Relaxed surfaces of CoRuP2 (Pmc21)

Miller indices refer to the conventional cell with roughly a = 3.3 Å, b = 5.8 Å, c = 5.2 Å. A slab's termination, or an adsorbate's site, needn't be the most stable one. Unless it was free, the lattice is the bulk crystal's, which may come from another functional.

A (110) slab (8 Co, 16 P and 8 Ru atoms), relaxed in r2SCAN:
32
Lattice="5.2301 0 0 0 6.641 0 0 0 24.9685" pbc="T T F"
P 3.533 2.982 7.378
P 4.213 6.305 7.457
Co 2.614 1.088 8.322
Ru 5.183 4.294 8.343
Co 5.099 1.546 8.44
Ru 2.609 4.979 8.654
P 1.622 2.898 8.958
P 0.904 6.399 9.043
P 3.643 1.48 10.146
P 4.239 4.931 10.27
Ru 0.011 2.86 11.014
Co 2.674 6.373 11.048
Co 0.052 0.075 11.117
Ru 2.623 3.535 11.262
P 1.638 1.472 11.928
P 0.977 4.939 11.98
P 3.592 0.045 12.988
P 4.253 3.512 13.041
Ru 0.008 1.449 13.707
Co 2.667 4.909 13.852
Co 0.059 5.252 13.92
Ru 2.626 2.124 13.955
P 1.624 0.053 14.699
P 1.028 3.504 14.822
P 3.519 5.226 15.925
P 4.237 2.086 16.011
Ru 5.224 0.005 16.315
Co 2.484 3.438 16.529
Ru 2.568 0.69 16.625
Co 5.229 3.896 16.646
P 1.598 5.32 17.511
P 0.918 2.002 17.59

A (011) slab (6 Co, 12 P and 6 Ru atoms), relaxed in r2SCAN with the first 10 atoms held:
24
Lattice="3.3171 0 0 0 7.7752 0 0 0 25.1792" pbc="T T F"
P 0 3.981 10.229
P 1.659 5.951 11.08
P 1.659 1.337 11.741
Co 0 7.653 11.828
Ru 1.659 3.606 11.912
Ru 1.659 5.906 13.356
Co 0 1.919 13.506
P 0 4.195 13.569
P 0 7.499 14.099
P 1.659 1.694 14.95
P 1.659 2.565 7.265
P 1.659 5.57 7.777
Ru 1.659 0.063 8.044
Co 0 4.098 8.063
P 0 0.586 9.517
Ru 1.659 2.387 9.524
Co 0 6.157 9.634
Co 0 3.287 15.618
P 1.659 4.846 15.696
Ru 1.659 7.163 15.779
Co 0 5.364 17.05
Ru 1.659 1.725 17.248
P 0 7.571 17.454
P 0 3.305 17.825

A (102) slab (12 Co, 24 P and 12 Ru atoms), relaxed in r2SCAN with the first 20 atoms held:
48
Lattice="5.7532 0 0 0 8.4478 0 0 0 26.2332" pbc="T T F"
P 3.92 0.625 10.809
P 1.833 4.849 10.809
P 0.947 2.336 11.317
P 4.806 6.56 11.317
Co 5.562 4.206 11.624
Co 0.191 8.43 11.624
Ru 2.511 1.313 12.616
Ru 3.242 5.536 12.616
P 3.92 3.23 12.862
P 1.833 7.454 12.862
P 4.806 0.717 13.371
P 0.947 4.941 13.371
Co 0.191 2.587 13.677
Co 5.562 6.811 13.677
Ru 2.511 3.917 14.669
Ru 3.242 8.141 14.669
P 1.833 1.611 14.916
P 3.92 5.835 14.916
P 4.806 3.322 15.424
P 0.947 7.546 15.424
P 5.074 1.403 7.366
P 0.679 5.626 7.366
Co 0.298 3.403 7.721
Co 5.455 7.627 7.721
Ru 3.34 0.554 8.616
P 1.929 2.388 8.563
Ru 2.413 4.778 8.616
P 3.824 6.612 8.563
P 4.657 4.095 9.127
P 1.096 8.319 9.127
Co 5.614 1.608 9.625
Co 0.139 5.832 9.625
Ru 3.232 2.892 10.499
Ru 2.521 7.115 10.499
Co 5.581 0.958 15.698
Co 0.172 5.182 15.698
Ru 3.217 2.222 16.665
Ru 2.536 6.446 16.665
P 1.726 4.114 17.002
P 4.028 8.338 17.002
P 0.958 1.547 17.543
P 4.796 5.771 17.543
Co 5.473 3.419 17.591
Co 0.281 7.642 17.591
Ru 2.592 0.416 18.619
Ru 3.161 4.64 18.619
P 3.868 2.449 18.954
P 1.886 6.673 18.954

A (111) slab (10 Co, 20 P and 10 Ru atoms), relaxed in r2SCAN with the first 12 atoms held:
40
Lattice="6.1933 0 0 1.7766 6.3989 0 0 0 26.7479" pbc="T T F"
P 1.356 1.271 11.207
Ru 5.291 1.649 11.982
Co 6.217 5.338 12.247
P 3.895 5.803 13.02
Co 2.232 4.381 13.339
P 3.564 2.535 13.38
P 6.103 3.486 13.45
Ru 1.306 1.692 13.561
P 5.772 0.045 13.725
Ru 3.515 0.423 14.501
Co 4.44 4.111 14.766
P 2.118 4.576 15.538
Co 1.41 1.243 7.683
P 5.483 1.75 8.008
P 6.954 4.888 8.331
P 3.338 5.716 8.341
Co 3.803 0.22 8.491
P 2.955 2.339 8.593
Ru 4.607 3.932 8.674
Ru 6.911 2.819 9.606
Co 6.18 0.139 9.721
P 3.852 0.612 10.556
Co 3.968 5.617 10.844
P 5.269 3.81 10.896
P 1.619 4.691 10.866
Ru 3.111 2.944 10.963
P 1.856 1.407 15.933
Co 6.639 3.205 15.873
Ru 5.814 0.512 15.993
P 4.425 2.312 15.997
P 5.853 5.246 16.184
Ru 3.625 5.667 16.928
Co 2.732 2.979 17.169
Co 5.046 2.149 18.127
P 6.729 3.551 18.144
Ru 5.978 5.838 18.336
P 2.69 1.15 18.442
P 0.16 0.379 18.503
P 4.365 4.149 18.796
Ru 2.205 4.658 19.136
